Computed properties of BeCu2GeTe2Se2 (C2)

BeCu2GeTe2Se2 was derived from BeCu2GeTe4 (I-4; itself a constructed crystal) by replacing 50% of the Te by Se in an ordered pattern.

Method
We optimised the atoms and lattice with plane-wave r2SCAN in our DFT code, keeping the symmetry. We then ran G0W0@r2SCAN (VASP) on the result. For comparison we relaxed it with PBEsol (our DFT code).

Computing times, on virtual CPUs of a shared AMD EPYC server
Method | k-points | One run
r2SCAN (our DFT code) | 6×6×6 | 2.3 min on 1 CPU
r2SCAN (GPAW) | 6×6×6 | not given
PBEsol (our DFT code) | 6×6×6 | 94 s on 1 CPU
OFR2 (VASP) | 6×6×6 | not given
r2SCAN+D3(BJ) (our DFT code) | 6×6×6 | 75 s on 1 CPU
PBEsol0 (VASP) | 3×3×3 | not given
HSE06 (VASP) | 3×3×3 | not given
G0W0@r2SCAN (VASP) | 4×4×4 | not given
One run is the wall time to compute the 8-atom cell from scratch, at fixed geometry with those k-points, plus any analysis of its bands, orbitals and charges, which differs between methods. Semilocal runs correct the energies, forces and stresses of PBEsol0 (VASP) and HSE06 (VASP) for a coarse k-mesh, and a single run's time leaves them out.

The G0W0@r2SCAN gap is rough, as its basis and k-mesh aren't fully converged. Spin-orbit coupling is left out of the properties listed below, though the crystal holds Te.

Structure
The crystal is monoclinic (C2). Its primitive cell in fractional coordinates:
a, b, c = 6.904, 6.904, 6.894 Å; α, β, γ = 130.69°, 131.25°, 71.97°
Be 0.4889 0.4889 0
Cu 0.9891 0.9891 0
Cu 0.2638 0.7638 0.5
Ge 0.756 0.256 0.5
Se 0.1424 0.6178 0.9953
Se 0.6225 0.1471 0.0047
Te 0.3684 0.3839 0.515
Te 0.8689 0.8534 0.485

Properties
Property | Method and value
Band gap (eV) | r2SCAN gives 0.16, G0W0@r2SCAN gives 0.59, PBEsol gives 0.00
Formation energy (eV/atom) | r2SCAN gives −0.306, PBEsol gives −0.224
Volume per atom (Å³) | r2SCAN gives 22.89, PBEsol gives 22.38
Bulk modulus (GPa) | PBEsol gives 65
Shear modulus (GPa) | PBEsol gives 31
Debye temperature from elasticity (K) | PBEsol gives 273

The hybrid HSE06 in the program VASP disagrees on the band gap, giving 0.91 eV.

Stability
At 0 K, r2SCAN finds no imaginary vibration at the zone centre. Its r2SCAN energy of mixing from BeCu2GeTe4 and BeCu2GeSe4 in the I-4 structure is +26 meV/atom.